Relaxed structures: Fm-3m BaS(100) on Ia-3 In2O3(100)

5 cells of BaS(100) on 1 of In2O3(100), with [031] along [001]; the film is strained by +0.5% and +0.5% in the plane and +0.1% along its normal. The learned potential PET-MAD placed the film on the substrate, for up to three pairs of terminations. DFT then relaxed up to 6 Å on each side of the interface, with the rest of the substrate held and the rest of the film rigid, and the same atoms of each slab alone.

The interface (30 Ba, 64 In, 96 O and 30 S atoms), relaxed in r2SCAN+rVV10:
220
Lattice="10.1503 0 0 0 10.1503 0 0 0 53.76" pbc="T T F"
O 9.063 6.175 7.288
In 9.81 7.582 8.496
In 8.007 5.124 8.705
In 4.911 7.549 8.814
O 1.586 8.314 8.94
In 2.464 0.05 9.028
O 6.762 7.004 9.048
O 3.758 1.6 9.393
O 9.254 3.575 9.503
O 6.848 0.972 9.587
O 3.711 6.112 9.594
O 8.887 9.05 9.584
O 6.502 4.15 9.776
O 4.014 9.008 9.894
O 1.096 1.173 10.038
O 9.12 6.37 10.167
In 7.719 2.528 10.614
In 5.231 0.528 10.728
In 2.558 7.486 10.842
In 5.186 5.231 10.927
In 7.685 7.775 10.891
In 2.567 2.405 10.959
In 10.044 4.728 11.039
In 10.078 9.917 11.012
O 3.969 3.799 11.831
O 1.167 6.225 11.85
O 6.163 8.992 11.809
O 9.011 1.278 11.902
O 6.661 6.248 12.147
O 1.588 8.976 12.094
O 3.58 1.018 12.209
O 1.238 3.496 12.202
O 6.303 1.668 12.27
O 8.538 3.937 12.273
O 3.912 6.586 12.295
O 8.939 8.676 12.427
In 7.537 0.091 13.072
In 2.576 5.068 13.081
In 4.767 2.494 13.429
In 9.784 2.545 13.428
In 0.34 7.61 13.41
In 5.429 7.638 13.378
In 7.593 5.089 13.745
In 2.547 10.12 13.735
O 1.201 1.568 14.508
O 6.276 3.507 14.508
O 8.949 6.643 14.508
O 3.874 8.582 14.508
O 8.582 1.111 14.598
O 3.507 3.964 14.598
O 1.568 6.186 14.598
O 6.643 9.04 14.598
O 3.964 1.201 14.965
O 9.04 3.874 14.965
O 6.186 6.276 14.965
O 1.111 8.949 14.965
In 0 0.34 15.935
In 2.538 2.538 15.935
In 7.613 2.538 15.935
In 5.075 4.735 15.935
In 0 5.415 15.935
In 2.538 7.613 15.935
In 7.613 7.613 15.935
In 5.075 9.81 15.935
O 6.186 1.201 16.905
O 1.111 3.874 16.905
O 3.964 6.276 16.905
O 9.04 8.949 16.905
O 1.568 1.111 17.272
O 6.643 3.964 17.272
O 8.582 6.186 17.272
O 3.507 9.04 17.272
O 8.949 1.568 17.362
O 3.874 3.507 17.362
O 1.201 6.643 17.362
O 6.276 8.582 17.362
In 7.613 0 18.132
In 2.538 5.075 18.132
In 0.34 2.538 18.472
In 5.415 2.538 18.472
In 4.735 7.613 18.472
In 9.81 7.613 18.472
In 2.538 0 18.813
In 7.613 5.075 18.813
O 3.874 1.568 19.583
O 8.949 3.507 19.583
O 6.276 6.643 19.583
O 1.201 8.582 19.583
O 6.643 1.111 19.673
O 1.568 3.964 19.673
O 3.507 6.186 19.673
O 8.582 9.04 19.673
O 1.111 1.201 20.041
O 6.186 3.874 20.041
O 9.04 6.276 20.041
O 3.964 8.949 20.041
In 5.075 0.34 21.01
In 2.538 2.538 21.01
In 7.613 2.538 21.01
In 0 4.735 21.01
In 5.075 5.415 21.01
In 2.538 7.613 21.01
In 7.613 7.613 21.01
In 0 9.81 21.01
O 9.04 1.201 21.98
O 3.964 3.874 21.98
O 1.111 6.276 21.98
O 6.186 8.949 21.98
O 3.507 1.111 22.347
O 8.582 3.964 22.347
O 6.643 6.186 22.347
O 1.568 9.04 22.347
O 6.276 1.568 22.437
O 1.201 3.507 22.437
O 3.874 6.643 22.437
O 8.949 8.582 22.437
In 7.596 0.036 23.191
In 2.569 5.041 23.193
In 0.362 7.611 23.52
In 5.394 7.645 23.529
In 4.712 2.497 23.578
In 9.799 2.56 23.55
In 7.562 5.055 23.882
In 2.564 10.115 23.888
O 1.206 1.54 24.575
O 6.244 3.51 24.602
O 1.613 6.181 24.671
O 8.953 6.635 24.73
O 3.856 8.537 24.673
O 6.561 9.138 24.687
O 8.54 1.185 24.788
O 3.489 3.897 24.806
O 8.966 3.898 25.129
O 6.195 6.317 25.097
O 1.128 8.897 25.066
O 3.941 1.152 25.173
In 10.143 0.301 25.897
In 0.106 5.364 25.92
In 7.622 7.789 25.892
In 5.022 4.801 26.044
In 7.521 2.552 26.144
In 2.548 7.542 26.118
In 2.532 2.432 26.177
In 4.91 9.705 26.263
O 1.069 3.793 26.882
O 9.001 9.051 26.919
O 6.148 1.108 27.12
O 3.775 6.064 27.126
O 6.457 3.97 27.305
O 1.318 1.03 27.355
O 0.898 6.652 27.402
O 6.307 8.421 27.379
O 3.384 8.893 27.499
O 8.573 1.782 27.962
O 3.523 3.282 27.972
In 2.21 5.148 28.249
In 7.573 9.97 28.163
In 0.322 2.428 28.562
In 5.433 2.643 28.576
Ba 1.261 9.047 28.952
Ba 5.08 7.472 29.349
O 0.803 4.172 29.54
S 4.929 0.745 30.19
S 8.151 8.738 30.265
Ba 9.289 5.756 30.4
S 6.232 4.335 30.503
S 2.423 6.492 30.53
S 0.647 1.313 30.843
Ba 3.03 3.288 30.852
Ba 7.767 1.655 30.994
S 9.421 5.403 33.55
Ba 4.333 0.287 33.683
Ba 2.362 6.543 33.712
Ba 8.439 8.506 33.727
Ba 6.327 4.524 33.761
S 5.411 7.507 33.814
S 7.397 1.397 33.912
Ba 0.354 2.314 33.885
S 3.334 3.394 33.873
S 1.323 9.451 33.937
S 4.366 0.362 36.978
Ba 7.411 1.377 36.978
S 0.305 2.392 36.978
Ba 3.351 3.407 36.978
S 6.396 4.422 36.978
Ba 9.441 5.437 36.978
S 2.336 6.452 36.978
Ba 5.381 7.467 36.978
S 8.426 8.482 36.978
Ba 1.321 9.497 36.978
Ba 4.366 0.362 40.175
S 7.411 1.377 40.175
Ba 0.305 2.392 40.175
S 3.351 3.407 40.175
Ba 6.396 4.422 40.175
S 9.441 5.437 40.175
Ba 2.336 6.452 40.175
S 5.381 7.467 40.175
Ba 8.426 8.482 40.175
S 1.321 9.497 40.175
S 4.367 0.361 43.385
Ba 7.415 1.377 43.377
S 0.307 2.391 43.385
Ba 3.355 3.407 43.377
S 6.397 4.421 43.385
Ba 9.445 5.437 43.377
S 2.337 6.452 43.385
Ba 5.385 7.467 43.377
S 8.427 8.482 43.385
Ba 1.325 9.497 43.377
Ba 4.369 0.37 46.507
S 7.415 1.383 46.507
Ba 0.308 2.4 46.507
S 3.354 3.413 46.507
Ba 6.399 4.43 46.507
S 9.445 5.443 46.507
Ba 2.339 6.46 46.507
S 5.385 7.473 46.507
Ba 8.429 8.49 46.507
S 1.324 9.503 46.507

The strained slab of Fm-3m BaS(100) alone (30 Ba and 30 S atoms), relaxed in r2SCAN+rVV10:
60
Lattice="10.1503 0 0 0 10.1503 0 0 0 30.24" pbc="T T F"
S 4.363 0.389 7.187
Ba 7.411 1.399 7.188
S 0.301 2.421 7.192
Ba 3.348 3.43 7.188
S 6.391 4.445 7.191
Ba 9.436 5.46 7.188
S 2.333 6.476 7.189
Ba 5.376 7.49 7.185
S 8.423 8.51 7.191
Ba 1.318 9.519 7.184
Ba 4.361 0.39 10.32
S 7.404 1.407 10.316
Ba 0.301 2.418 10.32
S 3.344 3.437 10.315
Ba 6.39 4.448 10.32
S 9.433 5.466 10.316
Ba 2.329 6.479 10.32
S 5.373 7.496 10.314
Ba 8.42 8.51 10.32
S 1.314 9.527 10.313
S 4.36 0.39 13.526
Ba 7.405 1.405 13.526
S 0.299 2.42 13.526
Ba 3.345 3.435 13.526
S 6.39 4.45 13.526
Ba 9.435 5.465 13.526
S 2.329 6.48 13.526
Ba 5.375 7.495 13.526
S 8.42 8.51 13.526
Ba 1.314 9.525 13.526
Ba 4.36 0.39 16.723
S 7.405 1.405 16.723
Ba 0.299 2.42 16.723
S 3.345 3.435 16.723
Ba 6.39 4.45 16.723
S 9.435 5.465 16.723
Ba 2.329 6.48 16.723
S 5.375 7.495 16.723
Ba 8.42 8.51 16.723
S 1.314 9.525 16.723
S 4.361 0.389 19.933
Ba 7.409 1.405 19.926
S 0.3 2.419 19.933
Ba 3.349 3.435 19.926
S 6.391 4.449 19.933
Ba 9.439 5.465 19.926
S 2.33 6.479 19.933
Ba 5.378 7.495 19.926
S 8.421 8.509 19.933
Ba 1.318 9.525 19.926
Ba 4.362 0.397 23.056
S 7.408 1.411 23.055
Ba 0.302 2.428 23.056
S 3.348 3.441 23.055
Ba 6.393 4.458 23.056
S 9.438 5.471 23.055
Ba 2.332 6.488 23.056
S 5.378 7.501 23.055
Ba 8.423 8.518 23.056
S 1.318 9.531 23.055

The interface (30 Ba, 64 In, 96 O and 30 S atoms), relaxed in r2SCAN+rVV10:
220
Lattice="10.1503 0 0 0 10.1503 0 0 0 53.76" pbc="T T F"
O 6.409 3.886 7.101
O 8.836 6.259 7.101
In 5.575 2.577 8.309
In 7.619 5.078 8.333
In 9.663 7.572 8.31
In 2.544 0 8.862
O 3.721 1.761 9.004
O 1.368 8.387 9.001
O 8.963 3.626 9.344
O 6.267 6.527 9.341
O 6.556 1.081 9.368
O 8.681 9.07 9.364
O 1.162 1.143 9.848
O 9.039 6.376 9.948
O 3.92 9.009 9.854
O 6.185 3.774 9.951
In 7.704 2.471 10.613
In 7.526 7.684 10.611
In 5.189 0.315 10.715
In 10.041 9.839 10.715
In 2.545 2.448 10.765
In 9.93 4.764 10.796
In 5.3 5.39 10.793
In 2.536 7.704 10.766
O 3.901 3.886 11.629
O 1.177 6.267 11.631
O 9.044 1.218 11.715
O 6.186 8.935 11.715
O 3.561 1.08 12.021
O 1.169 3.529 11.968
O 3.909 6.622 11.969
O 1.516 9.072 12.02
O 8.54 3.906 12.148
O 6.691 6.246 12.146
O 6.309 1.545 12.172
O 8.921 8.608 12.172
In 7.613 0.001 12.931
In 2.538 5.075 12.877
In 4.769 2.532 13.234
In 0.306 7.62 13.235
In 9.796 2.534 13.251
In 5.43 7.617 13.25
In 2.538 0 13.594
In 7.613 5.076 13.624
O 8.582 1.111 14.443
O 1.201 1.568 14.353
O 6.276 3.507 14.353
O 3.507 3.964 14.443
O 1.568 6.186 14.443
O 8.949 6.643 14.353
O 3.874 8.582 14.353
O 6.643 9.04 14.443
O 3.964 1.201 14.81
O 9.04 3.874 14.81
O 6.186 6.276 14.81
O 1.111 8.949 14.81
In 0 0.34 15.78
In 2.538 2.538 15.78
In 7.613 2.538 15.78
In 5.075 4.735 15.78
In 0 5.415 15.78
In 2.538 7.613 15.78
In 7.613 7.613 15.78
In 5.075 9.81 15.78
O 6.186 1.201 16.749
O 1.111 3.874 16.749
O 3.964 6.276 16.749
O 9.04 8.949 16.749
O 1.568 1.111 17.116
O 6.643 3.964 17.116
O 8.582 6.186 17.116
O 3.507 9.04 17.116
O 8.949 1.568 17.206
O 3.874 3.507 17.206
O 1.201 6.643 17.206
O 6.276 8.582 17.206
In 7.613 0 17.977
In 2.538 5.075 17.977
In 0.34 2.538 18.317
In 5.415 2.538 18.317
In 4.735 7.613 18.317
In 9.81 7.613 18.317
In 2.538 0 18.657
In 7.613 5.075 18.657
O 3.874 1.568 19.428
O 8.949 3.507 19.428
O 6.276 6.643 19.428
O 1.201 8.582 19.428
O 6.643 1.111 19.518
O 1.568 3.964 19.518
O 3.507 6.186 19.518
O 8.582 9.04 19.518
O 1.111 1.201 19.885
O 6.186 3.874 19.885
O 9.04 6.276 19.885
O 3.964 8.949 19.885
In 5.075 0.34 20.855
In 2.538 2.538 20.855
In 7.613 2.538 20.855
In 0 4.735 20.855
In 5.075 5.415 20.855
In 2.538 7.613 20.855
In 7.613 7.613 20.855
In 0 9.81 20.855
O 9.04 1.201 21.824
O 3.964 3.874 21.824
O 1.111 6.276 21.824
O 6.186 8.949 21.824
O 3.507 1.111 22.191
O 8.582 3.964 22.191
O 6.643 6.186 22.191
O 1.568 9.04 22.191
O 6.276 1.568 22.282
O 1.201 3.507 22.282
O 3.874 6.643 22.282
O 8.949 8.582 22.282
In 2.552 5.061 23.007
In 7.606 10.139 23.039
In 4.741 2.514 23.399
In 9.831 2.527 23.391
In 0.34 7.623 23.377
In 5.404 7.603 23.412
In 2.55 10.137 23.716
In 7.579 5.061 23.773
O 1.231 1.547 24.442
O 3.516 3.912 24.514
O 1.599 6.21 24.466
O 3.868 8.58 24.47
O 8.607 1.079 24.565
O 8.926 6.652 24.623
O 6.601 9.058 24.609
O 6.25 3.472 24.736
O 4.04 1.152 24.934
O 1.075 8.963 24.892
O 8.955 3.874 24.979
O 6.223 6.236 25.03
In 0.123 5.364 25.756
In 0.05 0.35 25.927
In 2.638 2.424 25.931
In 7.621 2.363 25.917
In 4.894 4.724 25.921
In 2.48 7.662 25.894
In 7.622 7.746 25.927
In 5.031 9.763 26.024
O 1.198 3.796 26.587
O 3.889 6.284 26.785
O 8.979 9.051 26.903
O 6.256 1.102 27
O 0.977 6.712 27.105
O 1.614 0.986 27.203
O 3.486 9.002 27.245
O 9.011 1.749 27.392
O 3.89 3.493 27.376
O 6.344 8.355 27.524
In 2.269 5.155 27.91
In 7.703 0.013 28.128
In 0.684 2.402 28.416
In 4.513 7.607 28.49
O 0.773 4.302 29.198
O 2.896 6.56 29.3
Ba 1.342 8.761 29.293
Ba 4.764 1.861 29.436
S 7.855 0.58 30.431
S 5.861 4.702 30.535
S 4.408 9.008 30.546
S 1.701 1.697 30.617
Ba 8.884 3.792 30.778
Ba 7.115 7.602 30.963
Ba 2.558 4.997 31.139
S 9.97 6.707 31.06
Ba 3.814 8.663 33.836
Ba 7.922 0.476 33.926
S 8.966 3.503 33.873
Ba 5.871 4.481 33.94
S 4.883 1.505 33.972
Ba 1.828 2.314 33.968
S 6.869 7.585 33.975
S 2.866 5.533 34.075
Ba 9.983 6.624 34.077
S 0.784 9.596 34.1
S 7.914 0.455 37.159
Ba 4.869 1.47 37.159
S 1.824 2.485 37.159
Ba 8.929 3.5 37.159
S 5.884 4.515 37.159
Ba 2.839 5.53 37.159
S 9.944 6.545 37.159
Ba 6.899 7.56 37.159
S 3.854 8.575 37.159
Ba 0.809 9.59 37.159
Ba 7.914 0.455 40.356
S 4.869 1.47 40.356
Ba 1.824 2.485 40.356
S 8.929 3.5 40.356
Ba 5.884 4.515 40.356
S 2.839 5.53 40.356
Ba 9.944 6.545 40.356
S 6.899 7.56 40.356
Ba 3.854 8.575 40.356
S 0.809 9.59 40.356
S 7.915 0.456 43.566
Ba 4.873 1.47 43.559
S 1.825 2.486 43.566
Ba 8.933 3.5 43.559
S 5.885 4.516 43.566
Ba 2.843 5.53 43.559
S 9.945 6.546 43.566
Ba 6.903 7.56 43.559
S 3.855 8.576 43.566
Ba 0.813 9.59 43.559
Ba 7.917 0.447 46.688
S 4.873 1.464 46.688
Ba 1.827 2.477 46.688
S 8.933 3.494 46.688
Ba 5.887 4.508 46.688
S 2.843 5.525 46.688
Ba 9.947 6.538 46.688
S 6.903 7.554 46.688
Ba 3.857 8.568 46.688
S 0.813 9.585 46.688
